Relaxed point defects in CrAl15N16 (P3m1)

Each is one defect in a periodic cell, named by the atoms that it adds and removes. Nearby atoms may have rearranged, and its site needn't be the most stable one. Unless it was free, the lattice is the bulk crystal's, which may come from another functional.

One interstitial H atom (Al30Cr2HN32), relaxed in r2SCAN with the lattice free:
65
Lattice="-9.3383 -5.3914 -0.0035 6.2166 10.7984 0.0035 -3.1111 -5.4008 -9.9863" pbc="T T T"
Al -6.292 -5.373 -9.967
Cr -9.17 -5.301 -9.967
Al -7.794 -2.772 -9.967
Al -4.682 -2.71 -9.979
H -7.882 -4.557 -9.411
N -10.892 -8.099 -8.087
N -6.206 -5.409 -8.054
N -4.673 -2.704 -8.081
N -6.221 0.006 -8.101
N -3.116 -0.002 -8.083
N -1.56 2.697 -8.077
N 1.557 2.712 -8.051
N -0.017 -0.016 -8.003
Al -7.772 -6.301 -7.473
Al -6.233 -3.605 -7.483
Al -3.11 -3.597 -7.505
Al -4.664 -0.905 -7.505
Al -1.571 -0.914 -7.489
Al -3.119 1.797 -7.492
Al 0.001 1.802 -7.47
Al 1.554 4.495 -7.488
N -7.78 -6.302 -5.571
N -6.233 -3.605 -5.59
N -3.111 -3.609 -5.604
N -4.675 -0.899 -5.604
N -1.561 -0.908 -5.582
N -3.12 1.797 -5.591
N -0.004 1.796 -5.568
N 1.559 4.498 -5.583
Al -9.341 -5.399 -4.994
Al -7.78 -2.693 -4.996
Al -4.676 -2.706 -5.027
Al -6.228 0.003 -4.999
Al -3.116 -0.003 -5.006
Al -4.676 2.7 -5.006
Al -1.563 2.696 -4.998
Al 0 5.397 -4.993
N -9.338 -5.398 -3.068
N -7.781 -2.693 -3.094
N -4.684 -2.711 -3.143
N -6.223 0.005 -3.096
N -3.114 -0.004 -3.107
N -4.677 2.702 -3.107
N -1.56 2.697 -3.106
N -0.001 5.397 -3.091
Al -6.228 -3.602 -2.508
Al -4.668 -0.925 -2.544
Al -1.571 -0.914 -2.501
Al -3.116 1.799 -2.516
Al -0.004 1.809 -2.518
Al -1.551 4.489 -2.518
Al 1.56 4.499 -2.481
Al 3.087 7.208 -2.541
N -4.615 -0.999 -0.667
N 3.05 7.291 -0.664
N -6.247 -3.613 -0.601
N -1.582 -0.92 -0.583
N -3.08 1.82 -0.636
N -0.01 1.837 -0.6
N -1.53 4.47 -0.6
N 1.548 4.492 -0.598
Cr -9.336 -5.397 -0.065
Al -7.766 -2.666 -0.002
Al 0.03 5.396 0.001
Al 1.513 8.076 0.002
